Relaxed crystal structures

Ti3Mn3O (Fd-3m), relaxed in r2SCAN:
{"group": "Fd-3m", "origin": 2, "cell": {"a": 11.254}, "sites": [["Mn", "16c", 0, 0, 0], ["Ti", "48f", 0.4366, 0.125, 0.125], ["Mn", "32e", 0.2066, 0.2066, 0.2066], ["O", "16d", 0.5, 0.5, 0.5]]}

Ti3Mn2CuO (Fd-3m), relaxed in r2SCAN:
{"group": "Fd-3m", "origin": 2, "cell": {"a": 11.356}, "sites": [["Cu", "16c", 0, 0, 0], ["Ti", "48f", 0.4405, 0.125, 0.125], ["Mn", "32e", 0.2075, 0.2075, 0.2075], ["O", "16d", 0.5, 0.5, 0.5]]}

Ti8MnCu7 (P4mm), relaxed in r2SCAN:
{"group": "P4mm", "cell": {"a": 6.241, "c": 5.894}, "sites": [["Mn", "1a", 0, 0, 0.108], ["Cu", "1b", 0.5, 0.5, 0.0969], ["Cu", "2c", 0.5, 0, 0.1025], ["Cu", "4d", 0.2509, 0.2509, 0.8801], ["Ti", "1a", 0, 0, 0.6208], ["Ti", "1b", 0.5, 0.5, 0.6395], ["Ti", "2c", 0.5, 0, 0.6407], ["Ti", "4d", 0.2561, 0.2561, 0.3486]]}

Ti3Mn2CuO (Imm2), relaxed in r2SCAN:
{"group": "Imm2", "cell": {"a": 7.98, "b": 7.98, "c": 11.319}, "sites": [["Ti", "2a", 0, 0, 0], ["Ti", "2a", 0, 0, 0.3762], ["Ti", "2b", 0, 0.5, 0.1346], ["Ti", "2b", 0, 0.5, 0.7522], ["Ti", "8e", 0.1835, 0.1866, 0.1879], ["Ti", "8e", 0.1881, 0.3133, 0.9368], ["Mn", "4c", 0.2438, 0, 0.8079], ["Mn", "4c", 0.3354, 0, 0.0105], ["Mn", "4d", 0, 0.2575, 0.5666], ["Mn", "4d", 0, 0.3293, 0.349], ["Cu", "4c", 0.1658, 0, 0.5995], ["Cu", "4d", 0, 0.1709, 0.7716], ["O", "4c", 0.2506, 0, 0.3117], ["O", "4d", 0, 0.2514, 0.0607]]}

Ti7Mn2Cu3O2 (Imma), relaxed in r2SCAN:
{"group": "Imma", "cell": {"a": 7.954, "b": 8.061, "c": 11.385}, "sites": [["Ti", "4a", 0, 0, 0], ["Cu", "4c", 0.25, 0.25, 0.25], ["Mn", "8h", 0, 0.4139, 0.2079], ["Cu", "8i", 0.1737, 0.25, 0.0418], ["Ti", "4e", 0, 0.25, 0.4366], ["Ti", "4e", 0, 0.25, 0.8078], ["Ti", "16j", 0.3157, 0.5601, 0.1285], ["O", "4b", 0, 0, 0.5], ["O", "4d", 0.25, 0.25, 0.75]]}

Ti13Mn5Cu6O4 (R-3m), relaxed in r2SCAN:
{"group": "R-3m", "cell": {"a": 8.002, "c": 19.643}, "sites": [["Ti", "3a", 0, 0, 0], ["Mn", "9d", 0.5, 0, 0.5], ["Mn", "6c", 0, 0, 0.2006], ["Cu", "18h", 0.1132, 0.8868, 0.0965], ["Ti", "18h", 0.2113, 0.7887, 0.2311], ["Ti", "18h", 0.7871, 0.2129, 0.0222], ["O", "3b", 0, 0, 0.5], ["O", "9e", 0.5, 0, 0]]}

Ti15CrCu8O4 (R-3m), relaxed in r2SCAN:
{"group": "R-3m", "cell": {"a": 8.019, "c": 19.758}, "sites": [["Cr", "3a", 0, 0, 0], ["Ti", "9d", 0.5, 0, 0.5], ["Cu", "6c", 0, 0, 0.2098], ["Cu", "18h", 0.1106, 0.8894, 0.0965], ["Ti", "18h", 0.2108, 0.7892, 0.2305], ["Ti", "18h", 0.7912, 0.2088, 0.0195], ["O", "3b", 0, 0, 0.5], ["O", "9e", 0.5, 0, 0]]}

Ti13Mn5Cu6O4 (Cm), relaxed in r2SCAN:
{"group": "Cm", "cell": {"a": 13.868, "b": 8.011, "c": 8.017, "beta": 125.31}, "sites": [["Ti", "2a", 0, 0, 0], ["Ti", "2a", 0.1212, 0, 0.6207], ["Ti", "2a", 0.3711, 0, 0.3767], ["Ti", "2a", 0.5646, 0, 0.3155], ["Ti", "2a", 0.7488, 0, 0.2443], ["Ti", "4b", 0.1871, 0.1841, 0.9991], ["Ti", "4b", 0.1898, 0.1794, 0.3769], ["Ti", "4b", 0.4329, 0.3105, 0.2423], ["Ti", "4b", 0.4345, 0.3157, 0.6163], ["Mn", "2a", 0.3518, 0, 0.0263], ["Mn", "2a", 0.3585, 0, 0.7109], ["Mn", "2a", 0.5601, 0, 0.8099], ["Mn", "4b", 0.3112, 0.2544, 0.8054], ["Cu", "2a", 0.7673, 0, 0.9312], ["Cu", "2a", 0.7713, 0, 0.6013], ["Cu", "4b", 0.0203, 0.3311, 0.0213], ["Cu", "4b", 0.1017, 0.3312, 0.6041], ["O", "2a", 0.0584, 0, 0.3071], ["O", "2a", 0.0595, 0, 0.8114], ["O", "4b", 0.3098, 0.2518, 0.3089]]}

Ti13Mn5Cu6O4 (C2/m), relaxed in r2SCAN:
{"group": "C2/m", "cell": {"a": 13.81, "b": 8.055, "c": 8.01, "beta": 125.23}, "sites": [["Ti", "2a", 0, 0, 0], ["Ti", "4i", 0.1897, 0, 0.4413], ["Ti", "4i", 0.4361, 0, 0.1874], ["Ti", "8j", 0.1268, 0.3125, 0.1888], ["Ti", "8j", 0.1271, 0.3158, 0.5646], ["Mn", "2c", 0, 0, 0.5], ["Mn", "4e", 0.25, 0.25, 0], ["Mn", "4i", 0.2049, 0, 0.13], ["Cu", "4i", 0.2077, 0, 0.7953], ["Cu", "8j", 0.041, 0.1695, 0.7877], ["O", "2b", 0, 0.5, 0], ["O", "2d", 0, 0.5, 0.5], ["O", "4f", 0.25, 0.25, 0.5]]}
